Relaxed crystal structures

CsAu (Fm-3m), relaxed in HSE06:
{"group": "Fm-3m", "cell": {"a": 7.456}, "sites": [["Cs", "4a", 0, 0, 0], ["Au", "4b", 0.5, 0.5, 0.5]]}

CsAu (Pm-3m), relaxed in HSE06:
{"group": "Pm-3m", "cell": {"a": 4.381}, "sites": [["Cs", "1a", 0, 0, 0], ["Au", "1b", 0.5, 0.5, 0.5]]}

KAu (Fm-3m), relaxed in HSE06:
{"group": "Fm-3m", "cell": {"a": 6.839}, "sites": [["K", "4a", 0, 0, 0], ["Au", "4b", 0.5, 0.5, 0.5]]}

YN (Fm-3m), relaxed in HSE06:
{"group": "Fm-3m", "cell": {"a": 4.882}, "sites": [["Y", "4a", 0, 0, 0], ["N", "4b", 0.5, 0.5, 0.5]]}

CaSe (Fm-3m), relaxed in HSE06:
{"group": "Fm-3m", "cell": {"a": 5.946}, "sites": [["Ca", "4a", 0, 0, 0], ["Se", "4b", 0.5, 0.5, 0.5]]}

SrTe (Fm-3m), relaxed in HSE06:
{"group": "Fm-3m", "cell": {"a": 6.699}, "sites": [["Sr", "4a", 0, 0, 0], ["Te", "4b", 0.5, 0.5, 0.5]]}
